Relaxed surfaces of LaNi2Ru3 (P6/mmm)

Miller indices refer to the conventional cell with roughly a = 5.3 Å, c = 4.0 Å. A slab's termination, or an adsorbate's site, needn't be the most stable one. Unless it was free, the lattice is the bulk crystal's, which may come from another functional.

A (10-11) slab (8 La, 16 Ni and 24 Ru atoms), relaxed in r2SCAN:
48
Lattice="6.6272 0 0 2.6143 9.5012 0 0 0 27.8198" pbc="T T F"
Ru 4.795 7.613 7.969
Ni 2.622 3.945 8.585
Ni 7.021 8.575 8.578
Ru 4.194 5.743 9.171
Ru 2.971 8.459 9.155
La 2.624 1.145 9.275
Ru 5.857 1.118 9.42
Ru 4.966 3.406 9.425
La 7.437 5.948 9.447
Ni 7.302 3.097 10.254
Ni 5.259 7.838 10.333
Ru 3.043 3.89 10.927
Ru 7.515 8.95 10.944
Ni 0.674 0.27 11.325
Ni 5.306 5.045 11.315
La 3.161 6.933 12.258
Ru 1.923 2.238 12.356
La 5.276 2.218 12.424
Ru 7.512 4.506 12.434
Ru 5.516 9.286 12.398
Ru 6.399 6.999 12.474
Ni 3.231 4.157 13.451
Ni 7.817 8.892 13.465
Ru 0.9 0.347 13.935
Ru 5.544 5.174 13.885
Ni 3.213 1.364 14.369
Ni 7.868 6.13 14.355
Ru 2.66 8.023 15.346
Ru 5.56 1.015 15.385
La 1.169 3.303 15.396
Ru 3.543 5.736 15.422
Ru 4.522 3.283 15.464
La 5.898 8.089 15.562
Ni 1.139 0.476 16.505
Ni 5.77 5.251 16.495
Ru 3.402 1.63 16.893
Ru 8.171 6.072 16.875
Ni 3.8 7.184 17.487
Ni 5.77 2.424 17.565
Ru 1.478 2.114 18.395
Ru 7.215 4.402 18.4
La 8.249 9.074 18.372
La 3.82 4.376 18.545
Ru 4.865 9.279 18.649
Ru 6.088 6.563 18.665
Ni 3.823 1.575 19.234
Ni 2.038 6.447 19.242
Ru 4.264 7.409 19.85

A (11-22) slab (7 La, 14 Ni and 21 Ru atoms, net moment 7.2 μB), relaxed in r2SCAN with the first 18 atoms held:
42
Lattice="6.6272 0 0 0 8.932 0 0 0 26.1666" pbc="T T F"
Ru 1.915 0 11.059
La 5.229 0 11.059
Ni 5.229 2.977 11.059
Ni 5.229 5.955 11.059
Ru 0.912 2.233 11.869
Ru 0.912 6.699 11.869
Ni 3.222 1.489 12.678
La 3.222 4.466 12.678
Ru 6.536 4.466 12.678
Ni 3.222 7.443 12.678
Ru 5.533 2.233 13.488
Ru 5.533 6.699 13.488
La 1.216 0 14.298
Ru 4.529 0 14.298
Ni 1.216 2.977 14.298
Ni 1.216 5.955 14.298
Ru 3.526 2.233 15.108
Ru 3.526 6.699 15.108
La 2.682 0 7.919
Ru 5.825 0 7.972
Ni 2.689 3.116 7.99
Ni 2.689 5.816 7.99
Ru 4.874 2.086 8.721
Ru 4.874 6.846 8.721
Ru 4.195 4.466 9.266
Ni 0.629 1.468 9.384
La 0.617 4.466 9.445
Ni 0.629 7.464 9.384
Ru 2.88 2.223 10.25
Ru 2.88 6.709 10.25
Ni 5.778 1.475 15.926
La 5.841 4.466 15.855
Ni 5.778 7.457 15.926
Ru 2.545 4.466 16.054
Ru 1.462 2.399 16.777
Ru 1.462 6.533 16.777
Ni 4.016 2.875 17.397
Ni 4.016 6.057 17.397
La 3.509 0 17.488
Ru 0.187 0 17.622
Ru 6.258 2.17 18.222
Ru 6.258 6.762 18.222
